Relaxed crystal structures

Mg2TiO4 (Ima2), relaxed in r2SCAN:
{"group": "Ima2", "cell": {"a": 5.934, "b": 8.46, "c": 5.973}, "sites": [["Mg", "4a", 0, 0, 0.25], ["Mg", "4b", 0.25, 0.3862, 0.2508], ["Ti", "4b", 0.25, 0.7491, 0.008], ["O", "4b", 0.25, 0.9767, 0.0147], ["O", "4b", 0.25, 0.9775, 0.4852], ["O", "8c", 0.4749, 0.7521, 0.2495]]}

Mg2ZrO4 (Imma), relaxed in r2SCAN:
{"group": "Imma", "cell": {"a": 6.057, "b": 6.321, "c": 8.653}, "sites": [["Mg", "4c", 0.25, 0.25, 0.25], ["Mg", "4e", 0, 0.25, 0.6342], ["Zr", "4a", 0, 0, 0], ["O", "8h", 0, 0.018, 0.239], ["O", "8i", 0.2319, 0.25, 0.0038]]}
